Relaxed structures: amorphous Zr54Si35Hf11 oxide

A learned potential made each cell by melting and quenching, and DFT then relaxed it at 0 K.

A cell of the glass, with its volume free (Hf4O68Si12Zr18), relaxed in r2SCAN+rVV10:
102
Lattice="10.7867 0 0 0 10.7867 0 0 0 10.7867" pbc="T T T"
O 10.226 4.113 0.149
Zr 3.08 8.749 0.134
O 7.321 3.726 0.342
O 4.88 4.942 0.346
O 2.126 4.973 0.301
Zr 6.677 5.953 0.509
Zr 6.45 9.976 0.533
O 8.645 6.38 0.738
O 8.807 9.698 0.702
Zr 9.11 2.643 0.802
Si 6.172 2.653 0.763
O 6.287 7.963 0.904
Si 3.518 5.477 1.035
O 3.623 7.083 1.11
O 7.085 1.285 1.178
O 4.09 10.589 1.169
Hf 9.92 8.021 1.445
O 1.492 8.841 1.469
O 3.068 2.052 1.673
Zr 1.451 3.501 1.695
O 10.706 2.092 1.966
O 5.558 2.925 2.238
Si 3.448 0.633 2.444
O 3.216 4.612 2.425
O 6.629 5.823 2.587
O 0.14 6.751 2.66
O 8.398 8.125 2.75
O 6.489 9.955 2.685
O 8.232 3.166 2.832
O 2.044 0.092 2.967
Si 1.303 9.425 2.995
O 10.484 9.534 3.019
Zr 6.348 7.832 3.107
O 0.091 4.239 3.26
Zr 6.725 1.207 3.427
O 8.751 0.773 3.595
O 4.485 1.001 3.616
Si 10.408 5.712 3.731
Zr 4.142 3.21 3.825
Hf 9.916 2.392 3.866
O 4.578 7.533 4.05
O 2.117 2.748 4.052
O 8.833 5.78 4.119
Hf 7.237 4.451 4.236
Zr 8.675 9.54 4.174
O 1.948 8.791 4.335
O 5.138 4.955 4.499
O 6.225 2.704 4.702
O 2.659 5.785 4.805
Si 4.224 6.244 4.916
O 7.274 7.93 4.94
O 7.023 10.652 5.205
O 8.782 3.351 5.312
O 0.09 5.987 5.308
O 10.726 1.76 5.57
O 9.704 8.688 5.572
O 3.9 2.892 5.904
Si 1.571 5.85 6.011
Zr 8.771 6.985 5.994
Zr 1.862 2.402 6.068
Zr 2.408 9.239 6.228
O 7.399 5.385 6.361
O 4.433 6.504 6.487
O 2.224 0.527 6.734
O 1.615 4.399 6.765
O 1.711 7.227 6.847
Si 6.993 10.718 6.844
Zr 9.228 2.491 7.078
O 8.439 0.629 7.221
O 5.687 0.797 7.296
O 4.063 9.138 7.268
O 0.796 9.486 7.347
Zr 5.079 2.617 7.5
O 6.669 9.24 7.529
O 7.162 2.993 7.666
Si 7.359 4.65 7.879
O 9.374 7.093 7.91
O 0.462 2.353 7.969
O 5.575 4.679 7.964
Si 4.589 5.99 8.004
O 9.075 4.301 8.098
Si 5.269 8.852 8.298
Zr 0.84 0.384 8.474
O 3.272 2.524 8.54
Hf 0.423 7.843 8.529
O 3.278 5.411 8.681
O 0.553 5.707 8.818
O 5.28 7.258 8.754
Zr 1.755 4.19 9.044
O 10.197 9.821 9.206
O 7.42 5.618 9.272
O 2.224 8.056 9.419
Zr 9.49 5.708 9.748
O 7.442 10.5 9.655
O 4.951 9.535 9.786
O 2.249 10.726 9.805
Si 9.001 10.499 10.077
O 9.539 1.264 10.151
O 5.254 2.145 10.322
Zr 3.306 1.536 10.381
O 10.48 7.479 10.374
O 1.633 2.622 10.518

A cell of the glass, with its volume free (Hf4O66Si11Zr18), relaxed in r2SCAN+rVV10:
99
Lattice="10.7053 0 0 0 10.7053 0 0 0 10.7053" pbc="T T T"
O 7.854 2.871 0.179
Zr 10.378 5.655 0.169
O 1.203 9.198 0.327
Zr 6.717 4.463 0.351
O 4.805 5.571 0.39
O 5.943 8.318 0.447
O 3.751 9.866 0.371
O 10.299 3.624 0.695
O 5.884 0.727 0.81
Zr 2.14 0.409 0.916
Zr 8.013 7.675 1.17
O 1.729 5.929 1.252
O 4.97 3.287 1.369
O 10.037 7.065 1.487
O 9.372 9.571 1.637
O 1.851 2.769 1.672
Hf 3.249 4.54 1.727
Si 5.313 1.803 1.898
Zr 1.508 7.887 1.873
Zr 5.117 9.446 1.937
Si 0.289 3.012 2.072
O 7.09 5.875 2.076
O 3.426 8.277 2.48
O 4.041 0.949 2.561
O 6.999 8.6 2.585
O 1.244 10.415 2.648
O 10.153 1.795 2.699
O 6.496 2.028 2.969
O 0.298 4.287 3.117
O 3.778 5.834 3.314
Zr 10.027 10.587 3.387
O 3.461 3.544 3.526
Si 7.128 5.407 3.628
O 8.457 4.495 3.788
O 1.017 7.764 3.805
O 5.908 4.436 3.932
O 7.835 10.68 3.88
O 5.164 9.248 3.973
O 9.244 8.497 4.239
Si 7.013 1.301 4.312
Si 9.971 4.584 4.312
Si 4.378 4.637 4.466
Zr 3.917 7.677 4.542
Zr 3.548 1.741 4.628
Hf 7.175 8.747 4.601
O 7.071 6.652 4.677
Si 10.491 7.653 4.846
O 10.108 6.054 4.962
O 5.622 0.962 5.11
O 7.912 2.175 5.269
O 10.341 10.662 5.412
O 1.859 2.181 5.45
O 10.16 3.602 5.573
O 4.463 5.884 5.603
O 4.39 3.363 5.661
O 3.495 0.059 5.861
O 2.642 8.349 5.892
O 5.503 8.192 6.02
O 0.057 7.927 6.405
O 7.36 9.821 6.416
Zr 8.444 3.245 6.811
Si 2.665 9.69 6.772
Zr 5.453 10.46 6.827
O 6.751 4.396 6.884
O 1.306 5.153 6.915
Zr 6.131 6.426 6.912
Si 10.525 0.048 7.008
Zr 1.058 3.205 6.973
O 8.204 6.991 7.223
O 1.359 10.341 7.41
O 10.316 1.626 7.486
Zr 10.427 6.211 7.452
Hf 5.048 3.422 7.619
O 5.513 1.495 7.832
O 3.817 9.57 7.938
O 3.058 2.977 7.95
O 9.68 4.293 8.122
O 9.671 9.859 8.106
Zr 7.875 8.762 8.179
O 4.665 5.353 8.303
O 8.015 2.18 8.375
O 6.086 7.572 8.547
O 6.296 10.094 8.864
O 0.941 3.037 9.173
O 0.166 6.685 9.298
Si 2.515 2.925 9.495
O 5.791 3.325 9.546
O 3.344 7.17 9.637
Zr 4.656 8.701 9.628
Hf 6.684 1.37 9.677
Zr 9.677 2.319 9.746
Si 3.927 5.685 9.72
O 8.583 0.587 10.14
O 2.908 4.41 10.139
O 8.546 8.433 10.059
O 3.097 1.689 10.293
Zr 10.015 9.854 10.466
O 0.362 0.939 10.622
O 8.293 5.718 10.604

A cell of the glass, with its volume free (Hf4O68Si12Zr18), relaxed in r2SCAN+rVV10:
102
Lattice="10.8104 0 0 0 10.8104 0 0 0 10.8104" pbc="T T T"
O 9.387 1.8 0.024
O 5.871 4.102 0.037
O 5.106 10.328 0.018
O 2.132 0.274 0.184
O 7.729 6.002 0.203
O 1.638 7.909 0.184
O 6.809 1.644 0.575
Zr 5.407 6.346 0.608
O 1.295 5.417 0.849
Zr 10.504 8.302 0.846
Si 5.582 0.609 1.094
O 0.934 2.298 1.138
O 9.096 4.001 1.095
O 4.05 7.908 1.069
O 4.385 1.673 1.349
Si 8.723 5.538 1.378
O 6.498 7.731 1.675
Hf 6.8 3.586 1.823
Zr 2.565 1.328 2.001
O 9.779 6.573 1.997
O 5.259 5.09 2.193
O 8.963 9.091 2.198
O 10.383 0.466 2.259
Zr 10.091 2.515 2.296
O 2.713 3.658 2.295
Si 1.694 4.933 2.332
O 2.979 10.119 2.305
O 6.125 10.774 2.5
O 7.822 5.229 2.746
O 0.887 8.317 2.689
Zr 3.068 8.192 2.801
O 8.131 2.36 2.928
O 2.638 6.068 3.043
Hf 6.918 8.93 3.072
O 0.386 4.382 3.228
Si 9.573 10.266 3.163
O 5.763 2.862 3.353
Zr 4.189 4.116 3.654
O 4.829 8.475 3.914
O 8.253 10.658 3.985
O 3.128 1.915 4.055
Zr 9.123 6.053 4.219
O 10.733 1.98 4.335
Si 0.645 8.423 4.307
Zr 6.959 1.414 4.412
O 10.487 9.737 4.435
O 7.894 7.665 4.459
O 10.743 7.116 4.915
O 2.136 8.555 4.896
O 5.097 5.199 5.102
O 2.721 4.312 5.229
Hf 0.75 3.501 5.324
Si 4.801 9.316 5.321
O 6.346 9.829 5.312
Si 3.774 1.361 5.437
O 7.757 4.963 5.363
O 3.731 10.533 5.432
O 5.314 1.754 5.596
O 10.061 4.794 5.642
O 8.15 1.962 5.879
Si 6.334 5.293 6.071
Zr 10.214 0.664 6.249
O 1.186 10.756 6.332
Zr 7.655 8.482 6.435
O 4.409 8.509 6.649
O 2.911 1.957 6.693
Si 2.789 4.984 6.735
O 10.456 2.615 6.839
O 6.298 6.736 6.826
O 8.918 9.955 6.8
Hf 8.705 3.682 6.902
O 2.639 6.607 6.883
Zr 2.276 9.253 7.048
O 1.293 4.522 7.143
O 9.061 7.152 7.07
O 6.61 4.196 7.27
Zr 0.167 6.371 7.439
O 0.6 8.367 7.645
O 4.083 4.747 7.711
Zr 4.4 6.911 8.089
Si 2.951 1.541 8.306
O 9.209 5.05 8.321
O 10.312 0.523 8.394
O 7.418 8.496 8.451
O 2.921 10.72 8.458
O 4.368 2.086 8.902
O 3.338 8.349 8.923
Zr 9.269 9.624 8.895
O 1.7 2.216 9.038
O 7.494 2.585 8.992
Zr 5.594 3.582 8.971
Zr 8.006 6.591 8.997
O 0.96 6.121 9.219
O 5.921 6.279 9.34
O 7.878 10.791 9.673
O 9.445 7.713 9.979
Si 7.953 1.51 10.141
Zr 0.44 1.15 10.171
O 3.513 6.016 10.171
Si 1.937 6.338 10.461
Zr 3.301 9.513 10.579
O 10.534 9.963 10.564

A cell of the glass, with its volume free (Hf4O66Si11Zr18), relaxed in r2SCAN+rVV10:
99
Lattice="10.8424 0 0 0 10.8424 0 0 0 10.8424" pbc="T T T"
Zr 1.494 5.195 0.245
O -0.001 1.348 0.288
Si 8.339 4.006 0.286
O 0.368 9.506 0.365
Zr 7.214 0.596 0.495
Zr 5.16 5.244 0.684
O 7.425 5.328 0.792
O 5.484 7.36 0.802
Si 8.15 6.842 1.005
O 9.751 6.482 1.064
O 5.148 3.434 1.539
O 1.609 3.673 1.452
Zr 1.885 8.84 1.499
O 3.473 9.968 1.46
O 9.231 3.801 1.618
Hf 1.479 1.74 1.667
O 1.351 6.657 1.687
O 7.578 0.601 2.44
O 3.422 1.495 2.428
Si 10.69 6.827 2.359
O 7.724 7.489 2.405
O 10.76 8.389 2.655
O 1.317 10.739 2.674
Si 4.535 2.65 2.79
O 5.089 5.979 2.88
O 10.825 2.253 3.151
Zr 5.869 7.838 3.182
O 5.684 1.79 3.536
O 5.139 9.677 3.45
Zr 9.388 3.84 3.63
O 10.321 5.887 3.627
O 2.551 8.581 3.57
O 3.756 3.655 3.76
Zr 3.429 10.592 3.773
Si 7.131 1.19 3.904
Zr 10.833 9.836 4.052
O 8.91 9.785 4.222
O 8.283 2.29 4.408
Si 0.464 2.19 4.729
Zr 4.666 5.101 4.721
O 2.025 2.054 4.812
O 6.344 4.023 4.801
O 6.653 7.822 5.023
O 10.692 3.607 5.223
O 4.1 6.958 5.246
O 8.579 5.051 5.311
O 1.778 10.164 5.347
O 7.032 0.431 5.384
O 4.142 0.819 5.479
O 10.541 0.935 5.451
O 0.102 8.343 5.46
Zr 2.454 8.14 5.63
Hf 10.217 6.274 5.836
Zr 8.151 9.006 5.911
O 1.444 6.265 5.96
Si 7.183 4.593 6.061
O 3.441 4.395 6.288
O 4.157 9.187 6.262
Hf 3.146 2.361 6.47
O 6.143 5.692 6.648
Zr 8.535 1.494 6.703
O 8.904 7.361 6.726
Hf 5.312 0.035 6.957
Zr 5.387 7.617 6.956
O 9.298 10.415 7.04
Zr 0.537 10.351 7.068
O 7.518 3.444 7.183
O 6.589 9.287 7.172
O 1.78 1.084 7.431
O 4.811 2.093 7.606
O 10.609 5.112 7.569
Zr 2.097 5.29 7.573
O 1.584 8.74 7.766
O 3.369 7.011 7.858
O 7.152 1.006 8.003
O 9.962 2.53 8.099
O 2.245 3.355 8.157
O 4.198 10.454 8.546
Si 10.058 4.063 8.685
Zr 6.179 2.731 8.925
Si 2.346 7.838 8.916
O 0.173 0.053 9.04
O 5.645 7.689 9
Zr 1.165 1.937 9.206
O 1.423 6.514 9.288
O 8.872 4.565 9.674
O 0.434 3.893 9.795
O 5.719 4.419 9.753
O 2.809 8.627 10.241
O 5.486 1.352 10.404
Si 6.212 8.156 10.403
Zr 4.051 10.712 10.439
Si 10.4 10.702 10.545
O 2.508 1.315 10.594
O 7.806 7.754 10.567
O 8.805 10.603 10.582
O 7.665 2.587 10.72
O 3.347 5.353 10.771
O 6.032 9.749 10.812
